Relaxed structures from a DFT study of Bi on As's site at the Ga core of the 90° Shockley partial in GaAs (F-43m)

They can include metastable forms and reference structures, such as a clean host or a free molecule. Learned potentials proposed many of the starting structures, and made any amorphous part.

The defect in the dipole's cell (As287BiGa288, charge -2), relaxed in r2SCAN:
576
Lattice="19.6274 -19.6999 0.0151 21.968 19.6999 -0.0305 0 0 16.0337" pbc="T T T"
As 20.438 -16.823 0.041
Ga 22.721 -15.987 0.034
As 15.68 -13.534 0.027
As 22.625 -13.531 0.018
Ga 17.999 -12.712 0.024
As 10.989 -10.273 0.042
As 17.968 -10.249 0.015
Ga 13.316 -9.421 0.009
Ga 20.287 -9.432 0.009
As 20.323 -6.974 0.005
Ga 29.51 -6.194 -0.004
Ga 8.591 -6.123 0.028
Ga 15.706 -6.14 0.006
As 36.224 -3.784 -0.007
As 15.855 -3.684 0.011
Ga 18.205 -2.864 0.004
As 18.538 -0.419 0
As 38.246 -0.433 0
As 35.451 2.818 0.023
As 7.634 2.898 -0.004
As 21.147 2.876 -0.01
Ga 30.607 3.6 0.044
Ga 37.758 3.704 0.014
Ga 16.645 3.757 -0.008
As 30.607 6.092 0.015
As 16.711 6.192 -0.005
As 23.585 6.162 -0.008
Ga 32.946 6.94 0.011
Ga 19.005 6.999 -0.007
Ga 25.918 6.971 -0.005
As 19.019 9.445 0
As 25.948 9.433 -0.001
Ga 14.431 10.215 0.008
Ga 21.319 10.263 -0.002
Ga 28.275 10.253 0.007
As 14.404 12.649 0.04
As 21.278 12.714 0.004
As 28.244 12.72 0.003
Ga 16.687 13.479 -0.009
Ga 23.579 13.537 0.003
As 23.452 15.989 0.015
Ga 18.847 16.801 0.001
As 8.495 -3.662 0.07
Ga 3.777 -2.872 0.052
As 3.471 -0.415 0.121
Ga 1.148 0.421 0.086
Ga 7.909 0.424 0.083
Ga 31.883 -3.013 0.151
Ga 13.894 0.621 0.265
As 32.448 -0.625 0.623
Ga 11.649 0.609 1.298
As 34.691 -0.607 1.787
As 12.243 -3.567 1.855
As 28.76 -0.47 1.888
Ga 24.328 0.424 1.921
As 10.975 2.931 1.893
Ga 8.705 7.013 1.942
As 16.981 -16.82 2.043
Ga 19.282 -15.988 2.041
As 19.168 -13.534 2.026
As 26.045 -13.499 1.993
Ga 14.469 -12.752 2.03
Ga 21.472 -12.713 2.019
As 14.467 -10.266 2.021
As 21.438 -10.258 2.01
As 28.305 -10.258 1.981
Ga 30.615 -9.505 1.989
Ga 9.82 -9.395 2.037
Ga 16.8 -9.436 2.022
Ga 23.739 -9.431 2.003
As 30.603 -7.082 1.988
As 16.841 -6.967 2.024
As 23.768 -6.98 1.997
As 9.83 -6.901 2.026
Ga 19.177 -6.152 2.011
Ga 26.074 -6.171 1.986
Ga 12.179 -6.05 1.95
As 5.022 -3.669 2.048
As 19.313 -3.691 2.017
As 26.166 -3.716 1.975
Ga 35.098 -3.023 2.011
Ga 21.647 -2.856 1.993
Ga 28.472 -2.927 1.976
Ga 14.688 -2.806 1.98
As 21.971 -0.408 1.978
Ga 17.502 0.417 2.027
Ga 39.266 0.423 2.026
As 4.243 2.873 2.018
As 17.72 2.874 1.998
As 24.643 2.871 1.975
Ga 34.155 3.554 2.017
Ga 20.024 3.705 1.997
Ga 27.023 3.657 1.98
Ga 6.492 3.762 1.974
Ga 13.216 3.823 1.965
As 27.094 6.132 1.991
As 34.104 6.06 2.008
As 13.273 6.24 1.993
As 20.128 6.161 1.999
Ga 29.443 6.939 2.025
Ga 15.576 6.991 2.001
Ga 22.44 6.987 1.999
As 15.579 9.423 2.011
As 22.472 9.444 2.004
As 29.464 9.429 2.011
Ga 17.867 10.252 2.007
Ga 24.789 10.268 2.005
As 17.821 12.697 2.014
As 24.76 12.729 2.009
Ga 20.108 13.526 2.008
Ga 27.077 13.569 2.014
As 19.985 15.977 2.014
Ga 22.262 16.815 2.012
As 21.957 19.273 2.023
Ga 32.891 -6.304 2.086
Ga 7.348 -2.795 2.102
As 15.213 -0.396 2.058
Ga 4.664 0.425 2.099
As 31.705 2.76 2.099
As 32.851 -3.883 2.178
As 7.045 -0.337 2.224
Ga 31.029 0.368 2.326
As 11.757 -0.357 3.634
Ga 11.198 -2.747 3.918
Ga 27.664 0.38 3.89
Ga 9.863 3.801 3.925
As 9.848 6.232 3.938
As 20.437 -16.826 4.043
Ga 22.727 -15.998 4.037
As 15.672 -13.55 4.031
As 22.615 -13.545 4.023
Ga 17.992 -12.725 4.027
Ga 24.904 -12.718 4.01
As 10.983 -10.268 4.033
As 17.969 -10.264 4.02
As 24.86 -10.274 4.005
Ga 27.157 -9.478 3.99
Ga 13.304 -9.39 4.014
Ga 20.286 -9.442 4.013
As 20.325 -6.985 4.008
As 27.152 -7.047 3.991
As 13.324 -6.898 3.99
Ga 29.462 -6.332 3.99
Ga 22.638 -6.155 3.999
Ga 15.68 -6.109 4.024
Ga 8.676 -6.006 4.037
As 29.451 -3.921 3.966
As 22.761 -3.701 3.989
As 15.78 -3.641 4.03
As 8.708 -3.497 4.045
Ga 3.773 -2.879 4.036
Ga 25.073 -2.876 3.976
Ga 18.163 -2.846 4.014
As 3.438 -0.422 4.04
As 25.351 -0.425 3.958
As 38.061 -0.432 3.964
Ga 1.113 0.415 4.035
Ga 14.057 0.4 4.044
Ga 20.873 0.422 4.015
Ga 35.668 0.39 3.983
As 28.155 2.815 4.006
As 35.409 2.843 4.014
As 14.29 2.874 3.954
As 21.16 2.874 3.995
As 7.579 3 3.998
Ga 16.585 3.69 3.996
Ga 23.496 3.699 3.987
Ga 37.741 3.687 4.004
As 16.683 6.145 4.005
As 23.601 6.162 3.995
Ga 32.943 6.935 4.016
Ga 12.138 7.019 3.995
Ga 18.981 6.972 4.003
Ga 25.936 6.981 3.996
As 12.128 9.442 3.997
As 19.005 9.425 4.01
As 25.973 9.453 4.002
Ga 14.437 10.199 4.023
Ga 21.305 10.255 4.008
Ga 28.305 10.296 4.011
As 21.263 12.709 4.013
As 28.309 12.783 4.008
Ga 16.672 13.504 4.025
Ga 23.564 13.533 4.009
As 23.444 15.987 4.01
Ga 18.817 16.816 4.007
As 36.196 -3.749 4.058
As 18.524 -0.403 4.07
Ga 30.575 3.61 4.096
As 30.596 6.098 4.054
As 14.413 12.621 4.057
Ga 31.671 -3.05 4.169
Ga 8.077 0.612 4.303
As 31.145 -0.646 4.585
Ga 10.314 0.603 5.335
As 28.873 -0.642 5.743
As 10.948 2.927 5.907
As 16.946 -16.83 6.046
Ga 19.256 -16.005 6.041
As 19.153 -13.546 6.035
As 26.041 -13.501 6.026
Ga 14.503 -12.713 6.035
Ga 21.459 -12.726 6.026
As 21.424 -10.27 6.02
As 28.303 -10.265 5.993
As 14.485 -10.241 6.014
Ga 30.606 -9.484 6.015
Ga 9.823 -9.404 6.038
Ga 16.814 -9.428 6.021
Ga 23.725 -9.447 6.008
As 30.59 -7.063 6.019
As 16.855 -6.967 6.011
As 23.746 -6.998 6.006
As 9.831 -6.909 6.038
Ga 19.187 -6.153 6.011
Ga 26.051 -6.207 5.997
Ga 12.176 -6.052 6.016
As 26.111 -3.762 5.988
As 4.994 -3.698 6.026
As 19.325 -3.697 5.998
As 12.231 -3.562 6.013
Ga 28.412 -3.039 5.955
Ga 21.659 -2.864 5.997
Ga 35.026 -2.899 6.05
Ga 7.305 -2.814 6.002
As 21.989 -0.417 6.006
As 34.71 -0.448 6.03
Ga 24.31 0.429 5.985
Ga 39.203 0.408 6
As 4.234 2.877 6.028
As 17.701 2.87 6.005
As 24.628 2.876 5.997
Ga 13.238 3.721 5.967
Ga 20.02 3.691 5.997
Ga 26.992 3.685 5.989
Ga 6.496 3.762 6.021
As 34.154 6.135 6.018
As 13.26 6.169 5.985
As 20.125 6.151 6.004
As 27.084 6.151 6.007
Ga 8.707 7.001 5.958
Ga 15.557 6.97 6.01
Ga 22.44 6.975 6
Ga 29.431 6.962 6.042
As 15.57 9.41 6.029
As 22.469 9.434 6.007
As 29.46 9.443 6.023
Ga 17.859 10.247 6.013
Ga 24.786 10.254 6.006
As 17.816 12.694 6.026
As 24.749 12.713 6.007
Ga 20.099 13.539 6.013
Ga 27.064 13.547 6.003
As 19.977 15.993 6.014
Ga 22.256 16.827 6.005
As 21.947 19.285 6
Ga 32.885 -6.282 6.064
As 32.828 -3.866 6.121
Ga 14.646 -2.779 6.058
As 6.753 -0.401 6.1
Ga 4.472 0.413 6.069
Ga 17.331 0.424 6.066
As 31.887 2.836 6.098
Ga 34.228 3.667 6.053
As 14.938 -0.328 6.193
Ga 32.382 0.425 6.348
As 10.198 -0.379 7.649
Ga 10.812 -2.765 7.918
As 25.497 -0.428 7.928
Ga 27.901 0.392 7.867
Ga 9.879 3.782 7.925
As 20.423 -16.829 8.045
Ga 22.709 -15.995 8.035
As 15.673 -13.544 8.044
As 22.614 -13.541 8.029
Ga 17.99 -12.718 8.042
Ga 24.896 -12.691 8.02
As 10.991 -10.28 8.037
As 17.965 -10.254 8.032
As 24.862 -10.252 8.015
Ga 27.163 -9.461 7.998
Ga 13.316 -9.423 8.023
Ga 20.282 -9.436 8.025
As 20.32 -6.977 8.021
As 27.165 -7.026 8.004
As 13.358 -6.946 7.996
Ga 29.462 -6.25 8.018
Ga 22.637 -6.153 8.014
Ga 8.593 -6.123 8.04
Ga 15.707 -6.141 8.018
As 29.476 -3.827 7.993
As 8.497 -3.662 8.003
As 15.858 -3.685 7.997
As 22.76 -3.694 8.008
As 36.177 -3.733 8.049
Ga 3.772 -2.869 8.03
Ga 18.21 -2.865 8.007
Ga 25.082 -2.867 7.996
As 18.543 -0.42 8.009
As 38.153 -0.429 8.031
Ga 20.863 0.423 7.992
As 28.192 2.839 7.967
As 35.427 2.805 8.044
As 7.634 2.896 8
As 21.149 2.873 8.005
As 14.368 3.008 8.003
Ga 23.484 3.702 8.001
Ga 37.729 3.69 8.033
Ga 16.649 3.76 8.01
As 30.606 6.092 8.039
As 9.844 6.213 7.958
As 16.713 6.194 8.015
As 23.588 6.159 8.009
Ga 32.95 6.929 8.028
Ga 12.141 6.992 7.986
Ga 19.006 7.002 8.008
Ga 25.921 6.968 8.014
As 12.133 9.419 7.993
As 19.019 9.447 8.015
As 25.949 9.432 8.016
Ga 14.426 10.228 8.03
Ga 21.317 10.268 8.01
Ga 28.277 10.252 8.03
As 21.273 12.72 8.013
As 28.245 12.719 8.015
Ga 16.658 13.525 8.022
Ga 23.575 13.541 8.011
As 23.446 15.994 8.001
Ga 18.811 16.818 8.021
Ga 31.737 -3.002 8.12
As 3.442 -0.414 8.102
Ga 35.791 0.327 8.112
Ga 1.105 0.412 8.053
Ga 7.906 0.421 8.071
Ga 30.6 3.602 8.077
As 14.389 12.661 8.066
Ga 13.902 0.626 8.279
As 32.217 -0.689 8.437
Ga 11.662 0.624 9.309
As 12.299 -3.568 9.841
Ga 24.332 0.418 9.942
As 10.977 2.939 9.91
As 19.166 -13.538 10.041
As 26.046 -13.508 10.008
Ga 21.467 -12.716 10.033
As 14.467 -10.268 10.036
As 21.433 -10.261 10.027
As 28.307 -10.257 9.998
Ga 30.617 -9.495 10.009
Ga 9.829 -9.422 10.037
Ga 16.798 -9.435 10.038
Ga 23.734 -9.436 10.023
As 30.607 -7.074 10.007
As 16.841 -6.965 10.038
As 23.759 -6.986 10.018
As 9.843 -6.939 10.021
Ga 19.177 -6.151 10.028
Ga 26.063 -6.179 10.008
Ga 12.186 -6.055 9.969
As 4.974 -3.675 10.034
As 19.31 -3.691 10.029
As 26.152 -3.727 10.004
Ga 21.646 -2.857 10.011
Ga 28.455 -2.936 9.997
Ga 14.725 -2.806 9.976
Ga 7.248 -2.745 9.957
As 28.749 -0.484 9.951
As 21.971 -0.41 9.996
Ga 17.512 0.418 10.038
Ga 39.286 0.413 10.022
As 4.227 2.889 10.026
As 17.725 2.876 10.014
As 24.643 2.866 9.995
Ga 20.028 3.704 10.012
Ga 27.023 3.653 9.999
Ga 6.49 3.751 9.985
Ga 13.22 3.83 9.98
As 34.107 6.047 10.031
As 27.094 6.127 10.01
As 13.274 6.247 10.011
As 20.13 6.16 10.012
Ga 8.704 7.014 9.96
Ga 15.577 6.999 10.018
Ga 22.44 6.987 10.013
As 15.579 9.433 10.029
As 22.47 9.445 10.016
As 29.466 9.418 10.032
Ga 17.866 10.262 10.018
Ga 24.785 10.268 10.018
As 17.821 12.706 10.019
As 24.756 12.729 10.019
Ga 20.108 13.534 10.018
Ga 27.077 13.562 10.022
As 19.993 15.981 10.013
Ga 22.27 16.817 10.011
As 21.976 19.274 10.018
As 16.972 -16.827 10.056
Ga 19.269 -15.994 10.051
Ga 14.467 -12.756 10.05
Ga 32.881 -6.229 10.098
As 32.849 -3.806 10.143
Ga 35.084 -2.829 10.062
As 15.226 -0.391 10.069
As 34.632 -0.443 10.102
Ga 4.626 0.447 10.085
As 31.727 2.728 10.107
Ga 34.178 3.53 10.062
Ga 29.445 6.929 10.05
As 6.996 -0.305 10.199
Ga 31.061 0.321 10.28
As 11.814 -0.301 11.653
Ga 11.414 -2.686 11.93
Ga 27.646 0.386 11.917
Ga 35.955 0.379 11.928
Ga 9.857 3.799 11.941
As 15.688 -13.537 12.049
As 22.615 -13.537 12.039
Ga 18.002 -12.714 12.045
Ga 24.908 -12.721 12.026
As 17.973 -10.255 12.038
As 24.865 -10.274 12.023
Ga 27.16 -9.474 12.007
Ga 13.303 -9.396 12.03
Ga 20.289 -9.437 12.032
As 20.325 -6.98 12.028
As 27.158 -7.043 12.01
As 13.329 -6.903 12.007
Ga 29.467 -6.319 12.006
Ga 22.637 -6.152 12.02
Ga 15.684 -6.106 12.04
As 29.469 -3.909 11.985
As 22.757 -3.699 12.015
As 36.23 -3.74 12.031
As 15.786 -3.639 12.047
Ga 3.772 -2.864 12.049
Ga 25.072 -2.879 12.005
Ga 18.166 -2.846 12.03
As 25.341 -0.427 11.988
Ga 1.131 0.418 12.039
Ga 20.868 0.422 12.029
As 28.158 2.814 12.024
As 14.306 2.897 11.97
As 21.157 2.873 12.012
As 7.575 2.984 12.012
Ga 16.598 3.703 12.013
Ga 23.492 3.697 12.002
Ga 37.754 3.702 12.028
As 9.848 6.231 11.955
As 16.689 6.154 12.019
As 23.595 6.158 12.011
Ga 32.948 6.929 12.031
Ga 12.138 7.023 12.013
Ga 18.987 6.977 12.016
Ga 25.927 6.972 12.01
As 12.131 9.448 12.015
As 19.01 9.427 12.017
As 25.959 9.44 12.017
Ga 14.436 10.224 12.036
Ga 21.309 10.258 12.021
Ga 28.288 10.273 12.027
As 21.268 12.711 12.022
As 28.288 12.749 12.023
Ga 16.684 13.52 12.03
Ga 23.569 13.536 12.022
As 23.449 15.99 12.019
Ga 18.862 16.817 12.03
As 20.432 -16.825 12.056
Ga 22.717 -15.987 12.051
As 10.983 -10.275 12.051
Ga 8.68 -6.147 12.054
Bi 8.75 -3.438 12.07
As 3.452 -0.408 12.052
As 18.523 -0.403 12.086
As 38.278 -0.429 12.064
Ga 14.099 0.434 12.062
As 35.458 2.828 12.058
Ga 30.596 3.57 12.104
As 30.605 6.071 12.075
As 14.416 12.652 12.058
Ga 31.697 -3.036 12.163
Ga 8.061 0.583 12.308
As 31.231 -0.633 12.641
Ga 10.309 0.588 13.342
As 28.913 -0.606 13.749
As 10.941 2.918 13.921
As 26.046 -13.504 14.043
Ga 14.509 -12.707 14.049
Ga 21.47 -12.716 14.047
As 21.433 -10.261 14.038
As 28.311 -10.256 14.01
As 14.485 -10.236 14.033
Ga 30.613 -9.471 14.033
Ga 16.814 -9.424 14.039
Ga 23.735 -9.437 14.025
As 16.854 -6.963 14.031
As 23.759 -6.988 14.024
As 30.608 -7.044 14.033
Ga 26.066 -6.192 14.015
Ga 12.183 -6.058 14.03
Ga 19.186 -6.15 14.03
As 19.316 -3.695 14.023
As 26.144 -3.748 14.011
Ga 28.448 -2.999 13.967
Ga 21.65 -2.863 14.019
Ga 35.099 -2.916 14.028
As 34.887 -0.453 13.952
As 21.974 -0.416 14.026
Ga 24.289 0.435 14.001
Ga 39.366 0.429 14.046
As 4.224 2.896 14.046
As 17.704 2.872 14.023
As 24.625 2.88 14.013
Ga 13.232 3.717 13.984
Ga 20.02 3.693 14.015
Ga 26.99 3.691 13.999
Ga 6.498 3.753 14.041
As 34.158 6.145 14.041
As 13.258 6.166 14.001
As 20.125 6.153 14.02
As 27.081 6.153 14.021
Ga 8.71 7.006 13.976
Ga 15.555 6.971 14.023
Ga 22.438 6.976 14.016
Ga 29.431 6.955 14.05
As 15.572 9.412 14.036
As 22.466 9.434 14.023
As 29.46 9.435 14.037
Ga 17.866 10.237 14.023
Ga 24.782 10.253 14.023
As 17.834 12.68 14.023
As 24.747 12.713 14.025
Ga 20.117 13.528 14.033
Ga 27.065 13.54 14.025
As 20.013 15.978 14.034
Ga 22.291 16.822 14.036
As 16.976 -16.823 14.071
Ga 19.275 -15.993 14.066
As 19.167 -13.536 14.053
Ga 9.83 -9.426 14.07
As 9.843 -6.945 14.076
Ga 32.905 -6.264 14.078
As 32.878 -3.836 14.124
As 4.947 -3.703 14.068
As 12.284 -3.563 14.055
Ga 14.679 -2.779 14.095
Ga 4.449 0.439 14.103
Ga 17.336 0.426 14.087
As 31.931 2.803 14.128
Ga 34.263 3.679 14.054
As 22.059 19.287 14.055
Ga 7.202 -2.758 14.184
As 6.726 -0.353 14.151
As 14.949 -0.324 14.214
Ga 32.626 0.414 14.352
As 10.193 -0.385 15.656
Ga 10.81 -2.769 15.935
As 25.484 -0.42 15.936
Ga 27.882 0.405 15.852
Ga 9.88 3.779 15.942
Ga 24.908 -12.676 16.035
As 24.88 -10.233 16.03
Ga 27.185 -9.433 16.014
As 27.204 -6.987 16.019
As 13.357 -6.945 16.017
Ga 22.64 -6.15 16.029
As 22.764 -3.692 16.023
As 29.567 -3.741 16.012
Ga 25.085 -2.861 16.004
Ga 20.856 0.427 16.014
Ga 35.936 0.373 15.957
As 28.192 2.847 15.977
As 14.363 3.003 16.02
Ga 23.481 3.706 16.016
As 9.845 6.211 15.975
Ga 12.142 6.988 16.002
As 12.135 9.416 16.008
